Relaxed point defects in CdAlON (Pca21)

Each is one defect in a periodic cell, named by the atoms that it adds and removes. Nearby atoms may have rearranged, and its site needn't be the most stable one. Unless it was free, the lattice is the bulk crystal's, which may come from another functional.

Al in place of one O atom (Al17Cd16N16O15, charge +5), loosely relaxed in r2SCAN:
64
Lattice="-5.6965 -6.8236 5.2339 5.6965 -6.8236 5.2339 -5.6965 6.8236 5.2339" pbc="T T T"
Cd -0.506 -1.145 2.669
O -2.706 -0.774 3.015
N 0.698 -2.819 3.34
N -2.297 2.551 3.282
N -2.129 -3.863 3.367
Al -3.226 0.887 3.509
Cd -0.582 -6.028 4.778
Cd -5.239 -5.801 5.245
O 3.117 -5.823 5.236
Al -2.314 -4.038 5.222
Al -5.081 -2.661 5.175
Al 0.582 -2.695 5.189
Al -2.281 2.638 5.247
Al -5.136 4.139 5.228
O -3.098 0.985 5.307
O -2.913 -5.761 5.495
O -5.907 -1.085 5.507
Cd -5.424 1.013 5.516
Cd -2.324 -1.06 5.579
O -0.109 -1.08 5.582
O -5.784 5.782 5.685
N -6.322 2.908 5.943
N -0.533 -4.064 6.007
N -6.177 -3.967 5.967
N 2.298 -2.986 5.952
N -3.437 -2.841 6.006
N -3.447 3.879 5.954
Cd 1.435 -5.249 6.25
Al -3.301 -9.501 7.796
Al 2.376 -9.404 7.841
Cd -2.997 -5.84 7.816
Al -6.342 -3.905 7.766
Cd -5.973 -1.081 7.758
Al -6.15 2.762 7.783
Cd -0.343 -7.833 7.942
Al -0.448 -4.098 7.937
Al -3.336 -2.738 7.862
Cd -0.305 -0.978 7.963
O -5.442 1.083 8.029
O -2.586 -1.105 8.139
Cd -3.164 1.021 8.126
O -2.597 -7.873 8.199
O -8.204 -1.155 8.168
O 0.675 -5.691 8.302
N -2.112 -10.738 8.485
N 0.7 -9.639 8.565
N -2.183 -4.037 8.603
N -5.064 -2.909 8.608
N 0.679 -2.8 8.595
Al -2.101 -10.916 10.316
Cd -2.473 -7.884 10.518
Al -2.333 -4.14 10.483
Al -5.155 -2.691 10.477
Cd -8.264 -1.154 10.472
Cd -2.339 -1.121 10.481
Cd -5.187 -5.836 10.719
O -2.989 -5.782 10.868
O -5.959 -1.119 10.894
N -6.265 -4.046 11.147
N -3.44 -2.814 11.218
Al -6.106 -4.112 13.027
Al -3.331 -9.558 13.056
Cd -3.124 -5.764 13.16
O -5.365 -5.727 13.418

Al in place of one O atom (Al17Cd16N16O15, charge -1), loosely relaxed in r2SCAN:
64
Lattice="-5.6965 -6.8236 5.2339 5.6965 -6.8236 5.2339 -5.6965 6.8236 5.2339" pbc="T T T"
Cd -0.814 -1.51 2.32
O -3.009 -1.09 3.064
N -2.166 -3.885 3.263
N 0.645 -2.872 3.331
Al -2.278 -4.074 5.13
Al -5.168 4.08 5.101
Al 3.357 -4.128 5.202
Al -5.158 -2.718 5.217
Al 0.535 -2.648 5.186
Cd -2.372 -1.003 5.233
Cd -5.269 1.008 5.179
Al -2.338 2.729 5.23
Cd -5.21 -5.916 5.3
Cd 0.368 -5.774 5.315
O -2.879 -5.748 5.295
O 2.599 -5.718 5.57
O -5.899 -1.091 5.563
O -3.055 1.102 5.564
O -0.16 -1.049 5.653
N -0.61 -3.931 5.93
N -3.447 -2.847 5.936
N 2.254 -2.807 5.916
N -6.287 2.814 5.94
N -6.326 -3.99 6.033
N -3.503 4 5.957
Cd -3.167 -5.794 7.703
Al 2.225 -9.556 7.822
Al -3.351 -9.487 7.821
Al -0.494 -4.131 7.782
Al -3.334 -2.69 7.795
Cd -6.103 -0.909 7.841
Al -6.151 2.634 7.807
Cd -0.289 -7.867 7.919
Al -5.621 -6.146 7.931
Cd 2.614 -5.78 7.88
Al -6.314 -3.757 7.873
Cd -0.39 -1.041 7.937
Cd -3.206 1.035 7.857
O 0.266 -5.744 8.134
O -2.645 -1.057 8.131
O -2.504 -7.93 8.192
O -8.323 -1.036 8.155
O -5.428 1.072 8.231
N 0.664 -2.896 8.495
N -2.235 -10.813 8.577
N 0.577 -9.763 8.614
N -2.191 -3.975 8.563
N -7.963 -3.846 8.615
N -5.044 -2.676 8.59
Cd -5.279 -5.728 10.441
Al -2.318 -4.135 10.43
O -0.345 -1.191 10.417
Cd -2.555 -0.986 10.424
Cd -2.478 -7.791 10.451
Al -5.185 -2.649 10.466
Cd -8.14 -1.051 10.498
O -3.027 -5.724 10.9
O -5.896 -1.043 10.851
N -6.336 -3.925 11.216
N -3.474 -2.844 11.18
Al -3.385 -9.453 13.004
Al -6.242 -4.164 13.067
Cd -3.251 -5.756 13.182
O -5.492 -5.755 13.462

Al in place of one O atom (Al17Cd16N16O15, charge -3), loosely relaxed in r2SCAN:
64
Lattice="-5.6965 -6.8236 5.2339 5.6965 -6.8236 5.2339 -5.6965 6.8236 5.2339" pbc="T T T"
Cd -0.712 -1.532 2.362
O -3.052 -1.058 2.975
N -2.167 -3.86 3.272
N 0.684 -3.003 3.367
Al -2.31 -4.058 5.141
Al 3.347 -4.069 5.149
Al -5.158 -2.629 5.147
Cd -2.312 -0.965 5.125
Al -5.143 4.105 5.1
Cd 0.384 -5.797 5.246
Al 0.514 -2.703 5.21
Cd -5.264 1.069 5.16
Al -2.296 2.727 5.189
O -2.978 -5.711 5.323
O 2.617 -5.687 5.536
O -5.888 -0.999 5.481
O -3.054 1.118 5.543
Cd -5.322 -5.812 5.567
O -0.229 -1.194 5.812
N -0.63 -4.005 5.925
N -6.378 -3.791 5.888
N -3.449 -2.784 5.911
N 2.232 -2.793 5.916
N -6.274 2.876 5.947
N -3.484 3.985 5.932
Al -6.253 -3.923 7.739
Al -3.357 -9.531 7.799
Al 2.237 -9.542 7.776
Cd -3.238 -5.805 7.797
Cd 2.645 -5.743 7.848
Al -0.498 -4.146 7.774
Al -3.346 -2.674 7.784
Cd -6.17 -1.006 7.763
Cd -3.24 1.016 7.83
Al -6.165 2.601 7.805
Cd -0.278 -7.851 7.858
Cd -0.4 -1.028 8.019
O -2.481 -7.981 8.128
O 0.279 -5.741 8.118
O -2.669 -1.058 8.193
O -8.363 -1.036 8.2
O -5.49 0.998 8.165
Al -5.652 -6.199 8.271
N -2.244 -10.839 8.53
N 0.668 -2.925 8.504
N -5.064 -2.731 8.526
N 0.596 -9.735 8.557
N -2.192 -3.968 8.559
N -7.916 -3.829 8.576
Cd -2.516 -7.768 10.387
Al -2.295 -4.121 10.438
Al -5.188 -2.686 10.398
O -0.28 -1.137 10.428
Cd -8.152 -1.013 10.536
Cd -2.515 -0.971 10.482
Cd -5.176 -5.831 10.648
O -5.886 -1.063 10.786
O -2.876 -5.705 11.036
N -3.476 -2.844 11.139
N -6.316 -3.93 11.216
Al -3.379 -9.457 13.004
Al -6.238 -4.15 13.065
Cd -3.284 -5.757 13.288
O -5.51 -5.736 13.491

Al in place of one O atom (Al17Cd16N16O15, charge +2, atomic moments summing to 0.6 μB), loosely relaxed in r2SCAN:
64
Lattice="-5.6965 -6.8236 5.2339 5.6965 -6.8236 5.2339 -5.6965 6.8236 5.2339" pbc="T T T"
Cd 0.02 -0.755 2.696
O -2.763 -0.749 2.929
N -2.186 -3.857 3.321
N 0.669 -2.794 3.328
N -2.249 2.541 3.282
Al -2.088 0.667 3.748
Cd 0.104 -5.839 5.032
Al 3.42 -4.142 5.065
O 2.632 -5.778 5.226
Al -2.328 -4.119 5.168
Al -5.159 -2.675 5.151
Al 0.566 -2.728 5.206
Al -5.167 4.107 5.197
Cd -5.209 -5.799 5.289
Cd -5.296 1.01 5.28
O -2.898 0.958 5.345
Al -2.277 2.713 5.277
O -2.963 -5.774 5.483
O -5.917 -1.084 5.553
O -5.843 5.744 5.598
Cd -2.23 -1.232 5.67
O -0.046 -1.116 5.739
N -6.307 -3.998 5.898
N -6.313 2.841 5.916
N -3.452 3.943 5.926
N -0.616 -3.992 5.956
N 2.276 -2.96 5.956
N -3.509 -2.914 5.975
Cd 1.835 -5.508 7.172
Al -6.266 -3.985 7.715
Al -3.325 -9.518 7.796
Al 2.371 -9.372 7.819
Cd -3.336 -5.808 7.835
Al -0.62 -4.107 7.845
Al -3.408 -2.733 7.842
Cd -6.07 -0.988 7.809
Al -6.194 2.793 7.771
Cd -0.424 -7.867 7.894
Cd -0.241 -0.975 8
Cd -3.212 1.002 7.973
O -2.602 -1.108 8.101
O -5.474 1.118 8.065
O -2.624 -7.903 8.2
O -8.292 -1.154 8.183
O 0.036 -5.745 8.259
N -2.148 -10.799 8.454
N 0.671 -9.633 8.535
N -2.304 -4.006 8.591
N 0.639 -2.899 8.565
N -5.128 -2.846 8.569
Cd -5.24 -5.843 10.297
Cd -2.485 -7.858 10.504
Al -2.345 -4.137 10.458
Al -5.149 -2.679 10.451
Cd -8.159 -1.05 10.491
Cd -2.354 -1.05 10.481
O -5.915 -1.083 10.809
O -3.068 -5.756 10.862
N -6.245 -4.033 11.137
N -3.438 -2.784 11.189
Al -3.372 -9.55 13.043
Al -6.111 -4.141 13.012
Cd -3.169 -5.75 13.129
O -5.396 -5.723 13.486

Al in place of one O atom (Al17Cd16N16O15, charge +4, atomic moments summing to 0.5 μB), loosely relaxed in r2SCAN:
64
Lattice="-5.6965 -6.8236 5.2339 5.6965 -6.8236 5.2339 -5.6965 6.8236 5.2339" pbc="T T T"
Cd -0.295 -0.879 2.708
O -2.671 -0.781 3.022
N 0.686 -2.774 3.333
N -2.289 2.543 3.28
N -2.139 -3.879 3.378
Al -3.211 0.872 3.506
Cd -0.595 -6.029 4.761
O 3.117 -5.82 5.242
Al -2.321 -4.054 5.235
Al -5.08 -2.656 5.173
Al 0.577 -2.693 5.187
Al -2.273 2.635 5.245
Al -5.137 4.124 5.218
Cd -5.242 -5.798 5.27
O -3.091 0.978 5.306
O -2.918 -5.763 5.518
O -5.909 -1.082 5.513
Cd -5.415 1.013 5.531
Cd -2.298 -1.074 5.558
O -0.093 -1.088 5.642
O -5.77 5.768 5.652
N 2.299 -2.984 5.946
N -6.329 2.904 5.936
N -0.532 -4.07 6
N -6.18 -3.95 5.97
N -3.435 -2.836 6.007
N -3.447 3.869 5.953
Cd 1.426 -5.246 6.252
Al -3.298 -9.501 7.8
Al 2.404 -9.388 7.847
Al -6.29 -4.003 7.786
Cd -6.004 -1.101 7.762
Al -6.162 2.812 7.784
Cd -0.355 -7.823 7.937
Cd -3.309 -5.84 7.871
Al -0.477 -4.132 7.934
Al -3.328 -2.741 7.869
Cd -0.275 -0.974 7.965
O -5.445 1.105 8.022
Cd -3.161 1.007 8.134
O -2.58 -7.869 8.184
O -8.227 -1.158 8.187
O -2.569 -1.114 8.155
O 0.683 -5.713 8.302
N -2.105 -10.744 8.481
N 0.708 -9.629 8.557
N -2.209 -4.084 8.591
N -5.063 -2.905 8.608
N 0.673 -2.835 8.583
Al -2.095 -10.912 10.317
Cd -2.477 -7.876 10.501
Cd -5.196 -5.836 10.474
Al -2.338 -4.149 10.474
Al -5.151 -2.695 10.479
Cd -8.276 -1.138 10.507
Cd -2.305 -1.126 10.513
O -3.004 -5.782 10.883
O -5.958 -1.121 10.885
N -6.25 -4.069 11.14
N -3.435 -2.814 11.22
Al -6.09 -4.126 13.019
Al -3.324 -9.576 13.059
Cd -3.16 -5.758 13.147
O -5.376 -5.725 13.468

Al in place of one O atom (Al17Cd16N16O15, charge -2, atomic moments summing to 0.5 μB), loosely relaxed in r2SCAN:
64
Lattice="-5.6965 -6.8236 5.2339 5.6965 -6.8236 5.2339 -5.6965 6.8236 5.2339" pbc="T T T"
Cd -0.749 -1.494 2.295
O -3.003 -1.077 2.976
N -2.172 -3.88 3.27
N 0.656 -2.915 3.342
Al -2.3 -4.067 5.138
Cd -2.326 -0.976 5.148
Al -5.15 4.095 5.094
Al 3.348 -4.089 5.155
Al -5.156 -2.651 5.161
Al 0.516 -2.678 5.202
Cd -5.274 1.05 5.174
Al -2.309 2.728 5.195
Cd 0.381 -5.787 5.261
O -2.955 -5.728 5.324
Cd -5.296 -5.856 5.547
O 2.611 -5.697 5.546
O -5.892 -1.025 5.513
O -3.062 1.115 5.54
O -0.21 -1.154 5.788
N -0.62 -3.987 5.92
N -6.359 -3.856 5.902
N -3.445 -2.801 5.912
N 2.239 -2.797 5.908
N -6.278 2.862 5.941
N -3.488 3.999 5.932
Al -6.279 -3.866 7.747
Al 2.237 -9.555 7.782
Al -3.357 -9.503 7.8
Cd -3.227 -5.799 7.775
Al -0.493 -4.145 7.772
Al -3.339 -2.685 7.78
Cd -6.126 -0.969 7.799
Cd -3.224 1.024 7.824
Al -6.164 2.63 7.804
Cd -0.279 -7.856 7.859
Cd 2.613 -5.762 7.858
Cd -0.406 -1.035 8.01
O -2.486 -7.951 8.148
O 0.27 -5.749 8.126
O -2.671 -1.058 8.171
O -8.335 -1.048 8.182
O -5.464 1.04 8.183
Al -5.632 -6.211 8.297
N -2.254 -10.825 8.537
N 0.671 -2.917 8.497
N -5.058 -2.736 8.536
N 0.592 -9.731 8.568
N -2.188 -3.973 8.556
N -7.922 -3.854 8.575
Cd -2.494 -7.783 10.416
Al -2.301 -4.134 10.433
Al -5.191 -2.682 10.411
O -0.313 -1.158 10.427
Cd -2.557 -0.978 10.449
Cd -8.144 -1.026 10.519
Cd -5.199 -5.793 10.687
O -5.885 -1.055 10.785
O -2.903 -5.724 11.007
N -3.479 -2.853 11.144
N -6.335 -3.908 11.226
Al -3.376 -9.463 12.998
Al -6.245 -4.146 13.072
Cd -3.265 -5.769 13.281
O -5.499 -5.74 13.458

Al in place of one N atom (Al17Cd16N15O16, charge +4), loosely relaxed in r2SCAN:
64
Lattice="-5.6965 -6.8236 5.2339 5.6965 -6.8236 5.2339 -5.6965 6.8236 5.2339" pbc="T T T"
Cd -0.425 -1.234 2.578
O -2.629 -1.097 2.688
N -2.235 -4.036 3.172
N 0.587 -2.959 3.366
Al -2.422 -4.167 4.999
Al -5.244 -2.673 5.014
Cd -2.508 -0.891 4.976
Al 3.244 -4.167 5.151
Al 0.432 -2.651 5.203
Al -2.389 2.689 5.185
Al -5.175 4.168 5.208
Cd -5.325 -5.813 5.257
Cd 0.272 -5.716 5.315
Cd -5.316 0.984 5.324
O -0.276 -1.005 5.442
O -3.076 -5.764 5.485
O 2.513 -5.788 5.51
O -3.122 1.083 5.54
N -3.51 -2.786 5.639
O -5.968 5.771 5.603
N -6.289 2.842 5.933
N -3.489 4.005 5.95
N 2.109 -2.917 5.968
N -0.899 -3.749 6.087
Al -2.469 -2.66 7.118
Al 2.376 -9.553 7.719
Cd -3.175 -5.87 7.734
Al -6.386 -4.006 7.652
Al -3.411 -9.551 7.82
Cd 2.395 -5.807 7.781
Cd -0.176 -0.928 7.82
Cd -3.287 0.96 7.837
Al -6.186 2.576 7.787
Al -0.491 -4.086 7.913
O -2.418 -1.1 7.947
Cd -5.826 -1.273 8.016
O -8.2 -1.158 8.113
N 0.556 -9.594 8.23
Cd -0.638 -7.668 8.17
O 0.186 -5.674 8.21
O -5.532 0.949 8.245
O -2.823 -7.906 8.297
O -5.034 -4.787 8.48
N -7.959 -4.032 8.54
N -2.298 -10.858 8.551
N -2.374 -3.893 8.561
N 0.616 -2.783 8.59
Al -4.167 -3.299 9.068
Cd -2.471 -0.99 10.321
Cd -8.157 -1.064 10.414
Al -2.251 -4.221 10.484
Cd -2.543 -7.909 10.62
O -0.282 -7.916 10.643
Cd -5.314 -5.783 10.566
O -3.054 -5.771 10.766
N -3.607 -2.89 10.903
N -0.673 -10.798 11.057
O -6.013 -0.954 11.069
N -6.415 -4.029 11.214
Al -5.391 -2.546 11.414
Al -3.385 -9.539 13.045
Cd -3.157 -5.931 13.081
Al -6.326 -4.247 13.077
O -5.399 -5.713 13.461

Al in place of one N atom (Al17Cd16N15O16, charge +6), loosely relaxed in r2SCAN:
64
Lattice="-5.6965 -6.8236 5.2339 5.6965 -6.8236 5.2339 -5.6965 6.8236 5.2339" pbc="T T T"
Cd -0.393 -1.217 2.514
O -2.581 -1.066 2.729
N -2.187 -4.035 3.233
N 0.648 -2.892 3.316
Al -5.207 -2.671 5.014
Cd -2.658 -1.068 4.997
Al -2.327 -4.205 5.084
Al 3.298 -4.086 5.091
Cd -5.359 -5.853 5.193
Cd 0.414 -5.812 5.233
Al 0.462 -2.788 5.172
Cd -5.085 1.076 5.243
Al -5.1 4.133 5.17
O -3.159 -5.758 5.432
O 2.655 -5.727 5.488
O -2.812 1.093 5.499
O -5.961 5.724 5.512
O -0.465 -1.319 5.612
N -3.529 -2.887 5.802
N -0.675 -4.067 5.932
N 2.189 -2.819 5.897
N -6.196 2.815 5.949
N -3.398 4.019 5.906
Al -2.921 -2.683 7.5
Cd -6.263 -0.818 7.539
Al -6.375 -4.136 7.554
Al 2.483 -9.55 7.733
Cd 2.487 -5.753 7.748
Cd -3.158 -5.746 7.665
Al -3.369 -9.479 7.766
Al -0.411 -4.158 7.777
Cd -3.211 1.05 7.847
Al -6.142 2.619 7.799
Cd -0.4 -1.116 8.039
O -2.7 -1.073 8.11
O -8.327 -1.029 8.097
N 0.622 -9.554 8.241
O -2.805 -7.812 8.202
Cd -0.636 -7.59 8.188
O 0.353 -5.707 8.238
O -5.405 1.015 8.178
N -2.226 -10.76 8.483
O -5.014 -4.664 8.474
N -2.143 -3.961 8.525
N -7.874 -3.898 8.488
N 0.685 -2.867 8.554
Al -4.523 -4.296 10.102
Al -7.97 -4.025 10.344
Al -2.097 -4.104 10.374
Cd -8.161 -0.983 10.408
Cd -2.535 -0.991 10.397
Cd -2.801 -7.715 10.451
O -0.247 -7.876 10.6
O -3.299 -5.52 10.645
N -0.629 -10.791 11
Cd -6.114 -6.147 10.963
N -3.533 -2.902 11.016
O -6.015 -0.951 11.006
N -6.154 -3.997 11.097
Al -5.269 -2.387 11.516
Al -3.368 -9.467 12.972
Cd -3.308 -5.789 13.074
Al -6.25 -4.18 13.088
O -5.545 -5.794 13.342

Al in place of one N atom (Al17Cd16N15O16, charge -2), loosely relaxed in r2SCAN:
64
Lattice="-5.6965 -6.8236 5.2339 5.6965 -6.8236 5.2339 -5.6965 6.8236 5.2339" pbc="T T T"
Cd -0.436 -1.001 2.545
O -2.624 -1.08 3.035
N -2.165 -4.012 3.329
N 0.606 -2.756 3.281
Al 0.513 -2.742 5.145
Cd 0.384 -5.971 5.194
Al -2.28 -4.224 5.158
Al 3.331 -4.207 5.156
Al -5.166 -2.735 5.202
Cd -5.221 1.07 5.237
Al -2.324 2.706 5.196
Al -5.178 4.13 5.167
Cd -5.274 -5.896 5.284
Cd -2.334 -1.001 5.288
O -3.021 -5.835 5.531
O -0.076 -1.062 5.506
O -3.029 1.08 5.545
O 2.654 -5.826 5.564
N -3.401 -2.891 5.818
N -6.336 -4.059 5.852
N -0.593 -4.048 5.922
N 2.195 -2.953 5.93
N -6.311 2.833 5.922
N -3.452 4.036 5.899
O -0.231 -7.864 6.127
Cd -6.533 -0.477 7.48
Al -3.07 -2.641 7.608
Al -6.276 -4.171 7.699
Al -3.386 -9.495 7.769
Cd 2.427 -5.852 7.835
Cd -3.222 -5.786 7.809
Al -0.477 -4.19 7.79
Al 2.303 -2.768 7.785
O -2.248 -1.057 7.839
Cd -0.056 -1.038 7.814
Al -6.184 2.778 7.781
Al 2.377 -9.522 7.923
Cd -3.222 0.932 7.85
O -5.483 -5.743 8.115
O -8.778 -1.01 8.073
O -2.768 -7.875 8.248
Cd -0.519 -7.836 8.241
O 0.237 -5.755 8.229
O -5.365 1.286 8.203
N -2.293 -10.809 8.548
N -7.924 -4.024 8.546
N -2.193 -3.996 8.54
N 0.648 -9.755 8.568
N 0.641 -2.954 8.569
Al -5.204 -2.119 8.657
Cd -2.641 -1.124 10.204
Cd -7.913 -1.095 10.263
Cd -5.315 -5.729 10.393
Al -2.323 -4.135 10.424
Cd -2.638 -7.899 10.504
O -0.265 -7.898 10.513
O -0.333 -1.129 10.729
O -3.065 -5.755 10.754
Al -5.206 -2.635 10.981
N -6.367 -4.067 11.297
N -3.399 -2.917 11.326
Cd -3.344 -5.662 13.061
Al -6.26 -4.186 13.148
O -5.502 -5.758 13.508

Al in place of one N atom (Al17Cd16N15O16, charge +5, atomic moments summing to 0.5 μB), loosely relaxed in r2SCAN:
64
Lattice="-5.6965 -6.8236 5.2339 5.6965 -6.8236 5.2339 -5.6965 6.8236 5.2339" pbc="T T T"
Cd -0.395 -1.207 2.529
O -2.591 -1.065 2.732
N -2.194 -4.028 3.23
N 0.642 -2.909 3.302
Al -5.228 -2.661 5.015
Cd -2.659 -1.059 5.011
Al -2.329 -4.196 5.088
Al 3.303 -4.096 5.094
Cd -5.353 -5.842 5.209
Cd 0.402 -5.814 5.195
Al 0.472 -2.783 5.16
Al -5.099 4.14 5.163
Cd -5.131 1.041 5.287
O -3.145 -5.759 5.444
O 2.635 -5.731 5.48
O -2.828 1.095 5.507
O -5.958 5.729 5.522
O -0.463 -1.311 5.578
N -3.535 -2.881 5.783
N -0.667 -4.066 5.916
N 2.187 -2.83 5.889
N -6.213 2.835 5.932
N -3.394 4.033 5.9
Al -3.062 -2.662 7.534
Al -6.318 -3.967 7.585
Al 2.466 -9.548 7.74
Cd -3.156 -5.77 7.678
Cd -6.033 -1.094 7.738
Al -3.37 -9.476 7.768
Cd 2.494 -5.738 7.752
Al -0.427 -4.135 7.767
Cd -3.253 1.059 7.841
Al -6.156 2.606 7.783
Cd -0.424 -1.114 8.011
O -8.279 -1.03 8.034
O -2.688 -1.053 8.102
O -5.459 0.981 8.127
N 0.61 -9.552 8.243
O -2.805 -7.825 8.243
Cd -0.635 -7.567 8.187
O 0.343 -5.674 8.259
N -2.234 -10.771 8.478
O -5.023 -4.726 8.473
N -7.879 -3.908 8.482
N -2.174 -3.934 8.503
N 0.681 -2.844 8.545
Al -4.52 -4.276 10.084
Al -7.978 -4.031 10.334
Cd -8.151 -0.983 10.349
Al -2.111 -4.09 10.354
Cd -2.527 -0.982 10.392
Cd -2.677 -7.732 10.521
O -0.275 -7.869 10.592
O -3.3 -5.511 10.632
Cd -6.102 -6.149 10.949
N -0.632 -10.798 10.998
N -3.533 -2.884 11.018
N -6.161 -4.002 11.089
O -6.026 -0.941 11.052
Al -5.277 -2.395 11.517
Al -3.364 -9.465 12.965
Cd -3.265 -5.811 13.055
Al -6.252 -4.182 13.089
O -5.528 -5.79 13.326

Al in place of one Cd atom (Al17Cd15N16O16, charge +1), relaxed in r2SCAN:
64
Lattice="-5.6965 -6.8236 5.2339 5.6965 -6.8236 5.2339 -5.6965 6.8236 5.2339" pbc="T T T"
Cd -0.357 -1.014 2.639
O -2.59 -1.049 2.929
N -2.22 -3.97 3.318
N 0.647 -2.818 3.334
Al -5.247 -5.799 5.151
Cd 0.404 -5.797 5.218
Al 3.401 -4.183 5.188
Al -2.391 -4.113 5.177
Al -5.165 -2.716 5.191
Al 0.529 -2.708 5.209
Cd -2.445 -0.998 5.244
Al -2.311 2.707 5.189
Al -5.138 4.25 5.173
Cd -5.344 1.058 5.297
O -3.438 -5.673 5.474
O -3.078 1.097 5.545
O -5.721 6.086 5.489
O 2.626 -5.766 5.572
O -5.941 -1.119 5.582
O -0.182 -1.072 5.603
N -6.173 -4.261 5.845
N -0.66 -4.018 5.931
N 2.267 -2.875 5.944
N -3.464 -2.797 5.946
N -6.309 2.979 5.933
N -3.445 4.026 5.931
Al -3.34 -9.49 7.806
Al 2.352 -9.484 7.798
Al -6.164 -4.185 7.778
Al -0.5 -4.114 7.814
Al -3.347 -2.658 7.81
Al -6.201 2.738 7.8
Cd -0.36 -7.825 7.875
Cd -3.221 -5.768 7.893
Cd 2.456 -5.776 7.896
Cd -6.081 -1.03 7.885
Cd -0.376 -0.97 7.872
Cd -3.237 1.053 7.851
O -5.489 1.093 8.122
O -2.615 -7.858 8.154
O -5.441 -5.776 8.212
O 0.221 -5.728 8.223
O -8.331 -1.042 8.192
O -2.609 -1.039 8.198
N -7.869 -3.969 8.54
N -2.212 -3.959 8.549
N -5.066 -2.857 8.54
N 0.637 -2.792 8.548
N -2.214 -10.789 8.565
N 0.651 -9.634 8.559
Al -2.318 -4.082 10.418
Al -5.188 -2.692 10.42
Cd -2.475 -7.853 10.47
Cd -5.28 -5.801 10.472
Cd -2.413 -1 10.5
Cd -8.176 -0.949 10.495
O -3.024 -5.724 10.796
O -5.946 -1.068 10.778
N -6.289 -4.022 11.222
N -3.467 -2.796 11.161
Al -3.334 -9.5 13.046
Cd -3.206 -5.78 13.076
Al -6.189 -4.115 13.102
O -5.464 -5.697 13.787
